Relaxed structures: amorphous SiO2/HfO2 with an oxide layer of 50% Ba and 50% Be

Each slab has the added oxide between SiO2 below and HfO2 above. Learned potentials melted, quenched and relaxed it. DFT then relaxed only its middle, for up to 12 steps.

A slab (Ba4Be4Hf24O104Si24), relaxed in r2SCAN:
160
Lattice="10.5 0 0 0 10.5 0 0 0 29" pbc="T T F"
O 7.79 6.24 5.464
O 4.939 6.402 5.516
O 10.41 6.859 5.455
O 6.233 4.165 5.689
O 9.533 4.225 5.795
O 2.525 7.428 5.839
O 0.733 9.463 5.826
O 2.498 0.951 6.004
Si 6.339 5.727 6.019
Si 9.263 5.832 6.047
O 10.414 1.648 6.111
O 7.831 2.153 6.086
O 5.089 1.95 6.248
Si 0.988 7.881 6.175
Si 1.001 0.464 6.452
Si 9.294 2.764 6.52
Si 6.422 2.822 6.557
Si 3.802 6.824 6.631
Si 3.625 1.691 6.916
O 2.949 3.075 7.403
O 6.349 5.993 7.626
O 4.55 7.909 7.596
O 3.467 5.588 7.665
O 9.305 6.053 7.671
O 0.857 7.606 7.777
O 1.061 4.887 8.014
O 0.977 0.293 8.058
O 3.947 0.714 8.149
O 9.174 3.035 8.144
O 6.599 3.22 8.144
O 7.126 8.416 8.101
Si 2.572 4.368 8.277
Si 5.906 7.375 8.331
Si 0.24 6.236 8.407
O 9.079 9.995 8.79
O 6.504 0.295 8.894
Si 7.905 3.385 9.121
Si 7.565 9.588 9.12
Si 4.966 0.492 9.413
Si 0.053 10.4 9.358
O 3.094 4.233 9.775
O 5.603 7.162 9.9
O 8.252 4.76 9.981
O 0.256 6.23 10.026
O 0.62 9.14 10.176
O 4.59 9.6 10.187
O 10.341 1.027 10.513
O 7.801 2.504 10.499
O 4.957 1.643 10.566
O 7.184 9.054 10.636
Si 5.598 8.507 10.82
O 1.85 2.423 11.104
Si 2.706 3.773 11.258
Si 8.465 3.794 11.305
Si 0.734 6.096 11.596
Si 0.398 2.009 11.675
O 9.96 3.361 11.664
Si 0.827 8.934 11.781
O 1.847 4.943 11.942
O 1.499 7.475 11.948
Si 4.797 2.004 12.152
O 3.983 3.414 12.172
O 1.981 9.98 12.207
O 5.425 8.066 12.307
O 7.607 4.385 12.531
O 10.012 5.85 12.573
Ba 7.933 7.194 12.614
O 9.948 9.054 12.613
O 4.133 0.756 12.912
O 6.124 2.301 13.045
O 0.462 1.725 13.239
Si 3.046 10.155 13.401
Be 4.934 8.081 13.743
Si 7.039 3.447 13.771
Be 9.293 9.547 13.947
O 3.725 8.886 14.058
O 7.869 9.169 14.376
O 8.247 2.749 14.51
Ba 10.432 4.122 14.517
O 2.206 0.282 14.646
Be 0.724 0.965 14.57
O 6.269 4.47 14.751
O 5.85 7.371 14.764
O 10.111 10.38 14.931
Be 7.181 8.225 15.387
O 3.647 2.571 15.727
Ba 7.051 0.845 15.815
O 8.134 6.883 15.834
Hf 6.35 5.942 16.036
O 0.842 1.698 16.116
Hf 3.125 0.816 16.399
Hf 0.089 10.142 16.847
O 10.366 8.192 16.942
O 6.692 8.568 16.928
O 4.757 10.421 17.005
O 9.642 3.977 17.14
O 4.796 5.422 17.249
O 1.969 4.447 17.311
O 5.7 2.724 17.353
Hf 3.816 3.66 17.361
O 2.005 9.905 17.525
O 8.735 10.086 17.575
Hf 0.722 2.944 17.797
Hf 8.539 7.791 17.768
O 7.183 5.992 18.058
O 2.715 1.896 18.219
Ba 1.688 7.056 18.506
Hf 5.543 9.271 18.504
O 0.141 1.09 18.647
O 8.208 2.228 18.733
O 9.645 6.431 18.79
O 4.703 7.441 18.821
Hf 8.956 4.619 18.88
Hf 6.217 2.404 19.136
O 6.557 0.47 19.187
Hf 5.537 5.743 19.243
Hf 1.994 0.202 19.417
Hf 8.732 0.401 19.374
O 4.377 3.969 19.439
O 7.544 8.779 19.507
O 0.172 3.793 19.599
O 3.746 9.732 19.649
O 7.105 4.193 19.746
O 0.424 9.379 19.707
O 2.082 2.281 21.283
O 5.58 2.28 21.283
O 9.081 2.28 21.285
O 2.079 7.53 21.285
O 5.581 7.531 21.287
O 9.081 7.531 21.287
O 2.084 4.806 21.477
O 5.58 4.805 21.48
O 9.082 4.804 21.483
O 2.082 10.056 21.479
O 5.583 10.055 21.479
O 9.081 10.055 21.484
Hf 0.333 3.692 21.767
Hf 3.832 3.691 21.768
Hf 7.33 3.692 21.768
Hf 0.332 8.941 21.771
Hf 3.831 8.943 21.768
Hf 7.331 8.941 21.773
Hf 2.083 1.028 22.866
Hf 5.582 1.026 22.867
Hf 9.081 1.027 22.868
Hf 2.083 6.276 22.867
Hf 5.581 6.276 22.869
Hf 9.082 6.276 22.869
O 0.332 2.318 23.238
O 3.831 2.32 23.24
O 7.327 2.318 23.239
O 0.332 7.566 23.241
O 3.828 7.57 23.238
O 7.331 7.569 23.244
O 0.335 5.126 23.292
O 3.832 5.129 23.296
O 7.33 5.13 23.293
O 0.332 10.379 23.294
O 3.833 10.38 23.293
O 7.331 10.379 23.298

A slab (Ba4Be4Hf24O104Si24), relaxed in r2SCAN:
160
Lattice="10.5 0 0 0 10.5 0 0 0 29" pbc="T T F"
O 8.519 3.264 5.525
O 7.074 5.351 5.454
O 4.987 6.878 5.614
O 9.658 9.838 5.646
O 0.181 1.954 5.793
O 0.359 4.674 5.806
O 10.15 7.222 5.817
O 5.812 2.971 5.892
O 3.707 4.437 5.929
O 2.232 6.563 5.884
O 7.643 7.976 5.895
Si 7.146 3.866 6.123
Si 6.57 6.749 6.104
Si 9.993 3.36 6.217
Si 3.713 6.039 6.277
Si 9.18 8.419 6.321
Si 0.029 0.477 6.445
Si 0.732 6.16 6.386
O 3.584 1.677 6.537
Si 4.358 3.107 6.626
O 1.559 10.446 6.654
Si 2.772 0.63 7.496
O 7.267 3.893 7.747
O 6.54 6.491 7.693
O 9.819 3.483 7.828
O 9.779 0.637 7.89
O 3.912 6.239 7.881
O 9.44 8.628 7.94
O 0.684 6.24 8.015
O 3.672 9.899 8.097
O 4.418 3.445 8.196
O 2.139 1.494 8.724
Si 8.556 4.02 8.702
Si 5.299 6.483 8.705
O 8.817 5.601 9.025
Si 9.726 9.904 8.966
O 5.217 7.96 9.329
Si 10.234 6.337 9.377
Si 4.344 9.334 9.483
Si 4.742 3.76 9.736
O 5.438 0.016 9.823
O 5.454 5.231 9.763
O 0.571 10.241 9.868
Si 1.28 1.224 10.02
O 8.503 10.219 9.954
O 8.409 3.199 10.104
O 0.379 2.528 10.254
O 9.917 7.632 10.32
O 0.567 5.384 10.435
O 5.546 2.556 10.526
O 3.337 3.851 10.594
O 3.256 9.156 10.588
Si 5.713 1.004 11.035
Si 9.57 2.779 11.16
O 2.142 1.119 11.377
Si 8.529 0.023 11.561
O 7.054 0.645 11.824
O 9.392 1.383 11.949
Be 9.174 7.667 11.907
Si 0.339 5.262 12.025
Ba 1.431 8.751 11.975
Si 3.165 4.171 12.159
O 4.636 0.683 12.266
O 9.785 3.994 12.256
O 9.172 9.261 12.293
Si 3.172 1.284 12.572
O 1.762 4.777 12.649
O 4.313 5.213 12.573
O 7.946 6.995 12.612
O 10.457 6.612 12.798
O 3.322 2.813 13.066
O 3.776 7.826 13.214
Si 4.384 6.412 13.64
O 6.375 9.004 13.604
O 2.653 0.276 13.724
Si 7.162 7.628 13.838
O 5.963 6.444 14.141
Hf 4.591 9.534 14.252
Ba 8.251 4.744 14.827
O 3.765 6.002 15.092
O 4.953 0.68 15.26
O 6.841 2.897 15.253
O 7.915 7.536 15.311
O 0.184 9.741 15.386
Hf 1.756 0.307 15.589
Ba 1.369 7.026 15.641
O 3.037 9.091 15.593
Be 5.128 6.518 15.854
O 7.923 10.171 15.921
O 1.268 2.226 15.98
O 5.288 8.139 15.979
Be 9.372 9.777 16.149
Hf 6.656 1.284 16.234
Ba 4.062 3.512 16.187
O 5.676 5.556 16.922
Hf 7.135 8.444 17.04
O 9.646 4.569 17.224
O 1.968 5.011 17.227
Hf 4.008 9.004 17.528
O 5.874 10.068 17.503
O 2.393 10.459 17.453
Hf 0.798 3.379 17.6
O 9.448 9.316 17.689
O 5.414 2.109 17.765
O 2.79 7.559 18.006
O 7.828 1.466 18.076
O 7.916 6.955 18.156
O 2.575 2.671 18.466
O 5.515 7.831 18.507
Be 0.033 8.614 18.637
O 0.188 1.767 18.731
O 0.273 7.119 18.713
Hf 9.255 5.66 18.883
Hf 5.894 5.93 18.861
Hf 9.182 0.439 19.03
Hf 2.201 5.948 18.989
Hf 5.914 0.775 19.078
Hf 2.107 0.944 19.127
O 4.047 5.16 19.436
O 4.022 10.3 19.431
O 0.569 4.625 19.509
O 7.51 4.778 19.544
O 0.539 9.808 19.547
O 7.487 9.97 19.632
O 2.268 0.724 21.182
O 5.773 0.721 21.181
O 9.27 0.724 21.185
O 2.267 5.975 21.183
O 5.772 5.971 21.179
O 9.273 5.972 21.179
O 2.271 3.446 21.378
O 5.771 3.444 21.372
O 9.271 3.444 21.381
O 2.27 8.697 21.381
O 5.772 8.693 21.375
O 9.27 8.695 21.375
Hf 0.521 4.561 21.667
Hf 4.021 4.559 21.663
Hf 7.521 4.559 21.661
Hf 0.519 9.811 21.667
Hf 4.021 9.809 21.664
Hf 7.521 9.811 21.666
Hf 2.271 1.973 22.767
Hf 5.771 1.973 22.765
Hf 9.27 1.973 22.771
Hf 2.269 7.223 22.769
Hf 5.771 7.221 22.765
Hf 9.27 7.222 22.765
O 0.52 0.678 23.142
O 4.02 0.676 23.136
O 7.521 0.678 23.141
O 0.518 5.928 23.142
O 4.022 5.926 23.137
O 7.522 5.928 23.135
O 0.521 3.121 23.195
O 4.022 3.119 23.19
O 7.517 3.121 23.192
O 0.518 8.371 23.193
O 4.021 8.368 23.191
O 7.519 8.37 23.192

A slab (Ba4Be4Hf24O104Si24), relaxed in r2SCAN:
160
Lattice="10.5 0 0 0 10.5 0 0 0 28" pbc="T T F"
O 1.726 0.815 5.156
O 8.563 4.352 5.21
O 8.873 7.211 5.289
O 9.904 9.843 5.277
O 4.494 1.259 5.355
O 7.326 1.817 5.48
O 9.898 2.016 5.514
O 2.766 3.223 5.537
Si 0.227 0.651 5.818
Si 2.967 1.622 5.848
O 5.592 3.574 5.761
O 6.58 5.995 5.818
Si 8.563 2.838 5.895
Si 8.208 5.837 5.866
Si 5.797 2.002 6.023
O 1.761 5.754 6.042
Si 9.53 8.482 6.105
Si 2.728 4.519 6.491
Si 5.654 4.928 6.627
O 0.451 7.987 6.659
O 4.114 5.325 6.752
Si 1.43 6.865 7.193
O 8.553 8.902 7.318
O 0.432 0.506 7.434
O 2.876 1.287 7.442
O 8.64 5.703 7.436
O 8.455 3.114 7.509
O 5.712 1.647 7.594
O 2.737 7.598 7.823
O 2.188 3.916 7.906
O 6.353 4.644 8.073
Si 7.969 4.474 8.283
O 4.281 9.719 8.336
Si 1.719 0.686 8.417
O 0.811 6.047 8.445
Si 5.385 0.384 8.635
O 6.681 10.021 8.736
Si 8.082 9.222 8.816
Si 3.083 8.749 8.87
O 1.798 9.684 8.956
Si 1.63 4.845 9.159
O 7.524 7.892 9.677
O 9.255 9.903 9.686
O 1.784 1.587 9.759
O 8.342 4.487 9.821
O 2.997 5.33 9.917
O 5.14 0.995 10.134
O 0.528 4.181 10.105
O 3.222 7.974 10.248
Ba 5.198 3.653 10.6
O 5.302 6.5 10.582
Si 9.625 4.52 10.885
Si 3.643 6.558 10.854
Si 6.45 7.667 10.932
O 5.599 9.047 11.136
O 3.193 10.338 11.242
Si 1.973 0.922 11.27
Si 9.589 10.08 11.304
Si 4.815 10.444 11.439
O 0.599 0.145 11.594
O 9.675 5.914 11.661
O 8.558 0.726 11.794
O 9.45 3.248 11.842
Be 8.895 7.248 11.863
O 6.855 2.807 12.04
O 9.522 8.65 12.029
O 7.347 7.142 12.168
O 2.45 2.093 12.274
O 3.212 6.29 12.325
Si 8.287 2.216 12.439
O 5.121 0.467 12.893
Be 3.872 6.825 13.651
O 8.517 2.199 14.018
Si 2.255 2.272 13.961
O 5.112 5.975 14.04
O 0.665 2.04 14.112
O 3.274 8.209 14.145
Ba 0.045 4.596 14.282
Ba 5.645 3.344 14.44
O 2.724 3.759 14.353
O 6.033 8.626 14.361
Hf 4.482 9.706 14.481
O 3.12 1.1 14.704
Be 9.812 1.579 14.652
Hf 6.836 6.802 14.653
Ba 0.365 8.87 14.772
O 8.07 5.116 14.908
O 9.562 0.383 15.547
O 8.364 7.926 15.537
O 1.066 5.779 16.421
O 4.704 10.272 16.382
O 6.378 6.103 16.53
O 4.241 2.947 16.613
O 9.467 3.007 16.555
O 1.851 10.033 16.631
O 1.723 2.805 16.746
O 6.932 2.815 16.652
Hf 3.107 1.171 16.931
Hf 8.343 1.204 16.921
Hf 2.884 4.583 16.961
Hf 8.146 4.656 16.973
O 7.492 9.788 16.993
O 3.582 6.509 17.091
Si 8.273 8.181 17.177
O 8.846 6.532 17.469
O 9.809 8.649 17.67
Be 3.162 7.773 17.87
Hf 0.342 2.873 18.177
Hf 5.594 2.871 18.225
Hf 0.259 6.297 18.156
Hf 5.403 6.366 18.226
Hf 5.767 9.917 18.154
Hf 0.698 9.953 18.225
O 9.821 1.039 18.27
O 4.507 1.106 18.448
O 4.403 4.579 18.438
O 4.517 8.299 18.415
O 9.717 4.55 18.453
O 7.109 8.012 18.498
O 1.74 4.635 18.649
O 6.938 4.598 18.647
O 1.781 8.027 18.591
O 1.856 1.156 18.682
O 7.041 1.174 18.658
O 0.641 2.863 20.31
O 5.891 2.863 20.316
O 0.639 6.365 20.311
O 5.889 6.366 20.316
O 0.639 9.863 20.311
O 5.888 9.864 20.317
O 3.17 2.864 20.509
O 8.418 2.865 20.513
O 3.168 6.364 20.51
O 8.416 6.367 20.514
O 3.167 9.865 20.51
O 8.416 9.865 20.513
Hf 2.056 1.115 20.794
Hf 7.305 1.115 20.802
Hf 2.057 4.613 20.794
Hf 7.307 4.615 20.8
Hf 2.055 8.114 20.794
Hf 7.303 8.116 20.803
Hf 4.642 2.863 21.9
Hf 9.894 2.864 21.898
Hf 4.64 6.363 21.9
Hf 9.892 6.365 21.897
Hf 4.639 9.864 21.901
Hf 9.892 9.864 21.898
O 0.687 1.115 22.265
O 3.495 1.115 22.323
O 5.936 1.114 22.273
O 8.747 1.115 22.326
O 0.688 4.612 22.265
O 3.496 4.614 22.324
O 5.936 4.614 22.27
O 8.748 4.617 22.325
O 0.687 8.115 22.268
O 3.494 8.114 22.322
O 5.935 8.114 22.275
O 8.747 8.116 22.326

A slab (Ba4Be4Hf24O104Si24), relaxed in r2SCAN:
160
Lattice="10.5 0 0 0 10.5 0 0 0 29" pbc="T T F"
O 9.453 1.031 5.497
O 2.692 1.472 5.51
O 0.976 9.902 5.489
O 3.265 4.152 5.732
O 9.105 8.671 5.696
O 3.424 9.337 5.683
O 4.354 6.725 5.755
O 8.498 3.562 5.879
Si 9.963 10.041 6.009
O 0.69 3.065 6.128
Si 2.359 10.477 6.104
O 5.934 4.643 6.167
O 8.193 6.123 6.223
Si 9.647 2.476 6.292
Si 2.338 2.895 6.26
Si 4.397 5.188 6.37
Si 4.208 8.184 6.503
Si 7.524 4.675 6.607
Si 8.807 7.499 6.829
O 5.645 8.907 6.781
O 9.979 10.101 7.631
O 2.252 0.192 7.737
O 10.143 7.243 7.692
O 2.799 2.696 7.816
O 9.347 2.107 7.855
O 3.961 5.355 7.939
O 3.351 7.867 7.856
O 7.769 8.031 7.936
O 7.481 0.161 7.983
Si 6.704 9.219 7.966
O 7.533 4.379 8.194
Si 9.003 0.622 8.412
Si 2.952 1.328 8.681
Si 3.072 6.487 8.691
O 1.5 6.109 8.824
O 4.458 0.77 8.945
Si 0.107 6.803 9.133
O 6.748 1.954 9.406
Si 7.277 3.483 9.52
O 6.112 9.527 9.482
Si 5.816 0.631 9.805
O 9.738 5.678 9.899
O 9.195 0.441 9.999
O 2.126 1.56 10.048
O 0.071 8.162 9.997
O 6.11 4.269 10.312
O 3.455 6.734 10.254
O 8.674 3.411 10.376
O 0.869 3.787 10.873
Si 9.865 4.395 10.869
Si 1.525 2.332 11.333
O 3.179 9.217 11.311
O 5.763 0.803 11.437
Si 3.004 7.675 11.529
Si 9.55 0.52 11.567
Si 0.033 8.149 11.61
O 0.113 1.67 11.888
Si 6.115 4.441 11.915
O 1.405 7.413 12.051
O 9.193 7.408 12.123
O 10.28 9.674 12.133
O 7.089 5.704 12.221
O 4.606 4.661 12.426
O 9.553 4.855 12.434
O 8.231 0.817 12.463
Si 6.717 1.444 12.646
O 2.469 2.33 12.603
O 6.759 3.078 12.556
Si 8.528 6.115 12.82
O 3.877 7.161 12.827
Ba 3.736 0.002 13.281
Si 4.13 5.735 13.575
O 6.092 1.033 14.037
Ba 0.835 3.552 14.286
O 2.755 5.292 14.343
O 8.4 6.466 14.363
O 5.275 5.67 14.679
Ba 9.176 9.827 15.582
Ba 5.167 2.779 15.859
Be 2.779 5.488 15.888
O 4.097 10.488 15.943
O 9.749 4.863 16.048
O 5.856 7.849 16.026
Be 5.174 6.386 16.109
O 10.421 1.838 16.349
Hf 8.037 6.13 16.286
O 1.937 4.494 16.716
O 1.371 9.834 16.817
O 6.257 5.404 16.921
O 3.764 6.106 16.858
O 0.886 6.873 16.948
Be 2.857 10.43 16.873
O 7.485 2.639 17.034
Be 0.568 5.324 16.983
Hf 5.49 9.456 17.004
O 8.471 7.774 17.154
O 7.295 10.374 17.2
Hf 9.347 3.239 17.308
O 2.577 1.426 17.533
O 3.459 8.978 18.034
Hf 0.619 0.824 18.168
O 8.292 4.986 18.155
Hf 1.167 8.246 18.204
O 9.987 9.653 18.385
O 4.508 3.708 18.458
O 0.256 4.64 18.465
O 5.259 1.065 18.586
Hf 2.944 5.052 18.568
Hf 7.246 1.424 18.733
O 9.48 1.908 18.797
O 6.002 8.555 18.791
Hf 6.251 4.936 18.876
Hf 8.239 8.586 19.047
Hf 3.498 1.816 19.242
O 4.703 6.137 19.34
O 10.079 7.407 19.397
O 2.289 6.948 19.54
Hf 4.259 8.036 19.549
Hf 9.498 5.604 19.623
O 1.959 0.204 19.692
O 2.282 3.382 19.717
O 7.006 3.272 19.757
O 7.515 6.665 19.781
O 7.569 10.312 19.847
O 3.378 1.597 21.401
O 8.629 1.597 21.403
O 3.378 5.091 21.399
O 8.628 5.093 21.404
O 3.377 8.596 21.397
O 8.626 8.594 21.402
O 0.851 1.6 21.597
O 6.1 1.592 21.591
O 0.849 5.095 21.595
O 6.1 5.089 21.596
O 0.849 8.596 21.597
O 6.099 8.591 21.593
Hf 1.968 3.348 21.885
Hf 7.218 3.341 21.884
Hf 1.963 6.845 21.881
Hf 7.214 6.841 21.885
Hf 1.965 10.347 21.883
Hf 7.216 10.342 21.884
Hf 4.632 1.591 22.985
Hf 9.881 1.596 22.988
Hf 4.629 5.089 22.985
Hf 9.88 5.093 22.988
Hf 4.627 8.59 22.982
Hf 9.877 8.594 22.987
O 0.529 3.347 23.414
O 3.337 3.345 23.36
O 5.779 3.338 23.41
O 8.586 3.345 23.361
O 0.525 6.843 23.41
O 3.333 6.846 23.352
O 5.774 6.839 23.408
O 8.583 6.848 23.359
O 0.526 10.346 23.409
O 3.334 10.342 23.356
O 5.776 10.341 23.406
O 8.584 10.345 23.359

A slab (Ba4Be4Hf24O104Si24), relaxed in r2SCAN:
160
Lattice="10.5 0 0 0 10.5 0 0 0 29" pbc="T T F"
O 9.097 1.572 5.476
O 8.231 4.339 5.565
O 7.171 6.848 5.566
O 8.261 9.441 5.622
O 0.413 10.182 5.865
Si 9.341 0.075 6.127
O 5.529 4.785 6.237
Si 7.1 5.345 6.247
O 3.192 10.084 6.217
Si 8.939 3.014 6.268
Si 7.196 8.347 6.254
O 5.653 8.899 6.272
O 5.599 0.946 6.451
O 2.897 3.779 6.689
O 10.487 3.394 6.779
Si 4.717 10.113 6.837
Si 1.708 10.411 6.849
O 1.726 1.472 7.288
O 7.702 2.66 7.292
Si 4.393 4.19 7.295
Si 1.526 3.075 7.353
Si 6.295 1.896 7.589
O 9.164 0.213 7.745
O 7.541 5.536 7.806
O 7.702 8.119 7.784
O 5.116 2.912 7.991
O 1.435 9.415 8.105
O 4.487 10.1 8.446
O 4.138 5.215 8.528
O 0.304 5.895 8.723
O 6.744 0.899 8.78
Si 7.386 6.855 8.75
O 1.603 3.578 8.886
O 3.091 7.562 9.002
Si 8.28 0.438 9.065
O 5.848 6.997 9.249
Si 4.279 6.534 9.428
Be 10.194 7.053 9.401
Si 1.919 8.654 9.406
Si 0.743 4.7 9.676
O 8.965 1.618 9.927
O 8.549 7.051 9.911
O 0.5 8.165 9.952
O 8.287 9.654 10.115
Si 4.214 10.023 10.08
O 9.869 4.046 10.202
O 2.628 9.814 10.287
O 4.878 8.723 10.84
O 4.651 0.792 10.984
Si 9.515 2.703 10.988
O 1.509 5.183 11.047
O 3.983 6.108 10.96
Si 8.415 8.34 11.048
Si 2.593 6.12 11.815
O 0.21 2.114 11.877
O 1.99 7.642 11.901
O 7.112 8.064 11.934
O 8.334 3.249 12.017
O 9.64 8.032 12.029
Si 5.56 8.392 12.295
Be 10.31 0.788 12.546
Si 0.662 8.449 12.505
Si 4.963 0.826 12.597
O 0.683 10.034 12.632
O 6.254 1.788 12.738
O 8.797 0.937 13.134
Si 7.754 2.194 13.104
O 5.436 9.815 13.08
O 2.979 5.493 13.258
O 5.033 7.257 13.318
O 3.8 1.239 13.598
Be 4.444 5.866 13.743
O 0.769 7.74 13.972
Ba 10.042 4.683 14.274
O 7.697 2.92 14.585
O 5.027 4.795 14.728
Ba 2.925 3.167 14.857
O 7.838 5.771 14.952
O 8.938 8.306 15.069
Ba 3.404 9.594 15.309
Si 0.015 8.009 15.383
Ba 8.566 0.42 15.633
O 0.489 2.738 15.714
Hf 6.698 4.4 15.677
Hf 7.251 7.609 15.847
O 5.994 9.108 15.944
O 0.541 9.406 16.002
O 0.288 6.56 16.081
O 6.285 6.116 16.916
O 4.408 0.403 17.331
O 9.748 4.427 17.543
O 6.949 3.711 17.592
O 7.782 8.285 17.621
O 2.467 8.422 17.587
O 9.845 0.858 17.681
O 1.895 1.005 17.652
Hf 0.519 2.628 17.678
O 1.924 4.322 17.664
O 7.007 1.016 17.899
Hf 5.91 9.768 18.017
Hf 0.525 5.973 18.051
Hf 0.737 9.764 18.064
O 10.43 7.901 18.207
Be 6.197 2.563 18.493
Si 5.835 6.333 18.458
O 5.188 7.807 18.458
O 4.544 2.672 18.858
O 4.601 5.442 18.87
Hf 3.374 0.961 19.067
Hf 8.42 4.277 19.145
Hf 8.51 0.929 19.314
Hf 3.142 4.215 19.283
Hf 3.306 8.107 19.29
O 9.641 2.693 19.365
Hf 8.769 8.017 19.362
O 9.558 6.01 19.492
O 7.041 6.167 19.545
O 2.024 6.188 19.602
O 4.488 9.823 19.573
O 9.753 9.788 19.593
O 1.962 2.589 19.707
O 7.218 9.641 19.742
O 1.961 9.693 19.738
O 7.112 2.663 19.806
O 3.058 0.908 21.384
O 8.31 0.916 21.391
O 3.061 4.412 21.385
O 8.311 4.406 21.39
O 3.06 7.91 21.389
O 8.31 7.91 21.39
O 0.531 0.91 21.579
O 5.782 0.912 21.58
O 0.533 4.412 21.582
O 5.783 4.41 21.583
O 0.531 7.911 21.583
O 5.784 7.91 21.584
Hf 1.647 2.661 21.866
Hf 6.9 2.661 21.876
Hf 1.648 6.162 21.871
Hf 6.897 6.159 21.873
Hf 1.648 9.661 21.87
Hf 6.897 9.662 21.871
Hf 4.311 0.909 22.969
Hf 9.563 0.91 22.974
Hf 4.311 4.408 22.972
Hf 9.563 4.409 22.975
Hf 4.312 7.909 22.973
Hf 9.562 7.91 22.974
O 3.017 2.661 23.339
O 3.017 6.161 23.346
O 8.268 6.162 23.346
O 3.017 9.664 23.344
O 8.267 9.664 23.344
O 0.211 2.659 23.395
O 5.458 2.658 23.398
O 8.268 2.663 23.353
O 0.209 6.16 23.397
O 5.458 6.159 23.398
O 0.209 9.661 23.397
O 5.458 9.66 23.395

A slab (Ba4Be4Hf24O104Si24), relaxed in r2SCAN:
160
Lattice="10.5 0 0 0 10.5 0 0 0 29" pbc="T T F"
O 8.393 4.509 5.346
O 8.244 7.063 5.336
O 7.973 9.884 5.421
O 0.347 5.81 5.558
O 7.394 2.097 5.689
O 5.726 4.216 5.821
O 3.001 4.612 5.85
Si 9.213 5.822 5.873
O 9.852 1.128 6.025
Si 7.237 3.66 6.125
Si 8.248 0.815 6.197
Si 8.273 8.459 6.178
O 0.649 3.451 6.268
Si 1.443 4.853 6.361
O 4.195 2.248 6.458
Si 4.308 3.884 6.545
O 9.821 8.393 6.614
Si 0.405 1.994 6.905
O 1.873 1.411 7.155
O 1.326 9.439 7.425
Si 3.43 1.327 7.545
O 9.158 5.789 7.5
O 7.431 8.527 7.593
O 3.8 10.243 7.65
O 7.485 3.846 7.738
O 7.784 0.582 7.751
O 1.698 5.361 7.891
Si 0.031 8.687 8.017
O 4.382 4.26 8.149
O 3.086 7.684 8.212
O 10.147 2.132 8.3
Si 2.68 9.255 8.272
Si 8.338 4.94 8.596
Si 7.905 9.722 8.632
Si 1.965 6.646 8.831
O 0.535 7.417 8.888
O 3.798 1.893 9.017
O 9.495 9.501 8.961
Si 4.525 3.292 9.427
O 9.429 4.191 9.53
O 7.541 5.818 9.712
Si 9.564 2.596 9.785
O 6.069 3.274 9.822
O 2.443 9.604 9.836
O 7.054 9.527 9.972
O 8.168 1.882 10.194
O 2.184 6.097 10.29
O 3.79 3.977 10.664
O 2.043 1.475 10.869
Si 6.734 2.264 10.902
O 5.751 1.052 11.035
O 5.192 7.721 10.996
O 10.33 2.443 11.218
Si 6.469 8.629 11.196
Si 2.349 10.418 11.235
Si 2.861 5.051 11.367
Si 7.487 5.965 11.353
Ba 0.006 7.048 11.548
O 7.712 7.591 11.592
Si 1.318 2.541 11.877
O 1.61 4.161 11.885
O 6.089 5.458 12.034
O 1.148 9.646 12.052
O 8.738 5.316 12.15
Be 4.899 6.754 12.245
O 3.614 10.426 12.23
Be 5.179 0.514 12.319
O 6.928 3.037 12.336
O 3.476 6.068 12.395
O 6.187 9.565 12.574
O 1.685 1.996 13.341
Si 6.141 4.226 13.278
Be 8.733 4.567 13.57
Si 0.748 9.214 13.627
O 5.148 1.308 13.675
O 5.286 7.353 13.684
O 0.931 7.62 13.786
O 4.714 4.117 13.922
O 9.719 9.6 13.873
Si 5.669 8.855 14.01
Hf 3.326 0.995 14.131
O 7.359 4.635 14.258
O 9.879 4 14.364
Ba 8.848 1.409 14.461
O 1.775 10.024 14.623
O 4.373 9.587 14.764
Ba 3.166 6.029 14.961
O 6.76 9.124 15.182
Ba 9.078 7.316 15.443
Be 0.117 4.146 15.677
O 2.953 1.433 16.076
O 0.887 5.408 16.235
O 10.226 0.627 16.541
Hf 5.323 9.793 16.611
Hf 1.49 10.23 16.637
O 0.184 3.164 16.91
O 0.566 8.49 16.901
O 5.188 1.179 17.48
O 5.287 8.029 17.495
O 3.37 9.611 17.512
O 7.041 10.058 17.824
O 9.225 5.018 17.947
Hf 3.345 1.925 17.974
O 2.911 3.826 18.048
O 8.457 7.754 18.007
Hf 10.167 1.758 18.239
Hf 0.832 4.831 18.15
O 1.652 1.019 18.349
O 6.221 4.958 18.253
O 2.909 6.292 18.358
O 8.075 2.332 18.616
Hf 10.273 8.293 18.705
Hf 6.749 8.192 18.86
Hf 6.471 1.107 19.021
Hf 4.395 4.942 19.038
Hf 3.442 8.113 18.981
Hf 7.914 4.345 19.07
O 9.886 10.343 19.223
O 5.098 2.821 19.448
O 0.303 6.423 19.422
O 0.363 3.169 19.547
O 1.655 8.658 19.494
O 5.061 6.827 19.62
O 5.794 9.823 19.945
O 7.268 7.32 20.626
O 9.543 8.356 20.801
O 8.859 4.311 20.929
O 3.842 4.77 21.12
O 6.473 1.388 21.229
O 6.37 4.835 21.238
O 3.909 8.24 21.244
Hf 10.267 10.3 21.194
O 3.859 1.39 21.28
O 9.18 1.492 21.257
Hf 0.418 6.859 21.445
O 1.088 4.862 21.463
Hf 5.349 3.116 21.615
Hf 5.455 6.65 21.645
Hf 0.017 3.061 21.722
O 1.16 1.204 21.787
O 1.181 8.807 21.993
Hf 5.256 10.329 21.958
Hf 8.031 8.071 22.317
O 6.055 8.598 22.447
Hf 7.942 4.763 22.641
O 9.334 6.496 22.653
Hf 7.81 1.45 22.794
Hf 2.636 4.865 22.765
O 8.77 9.971 22.756
Hf 2.735 1.586 22.926
Hf 2.876 8.212 22.902
O 6.703 3.202 23.124
O 6.904 6.437 23.143
O 3.982 3.186 23.156
O 4.061 6.478 23.164
O 1.606 6.621 23.206
O 9.178 3.119 23.275
O 1.505 3.195 23.328
O 3.437 10.167 23.351
O 6.193 0.507 23.533
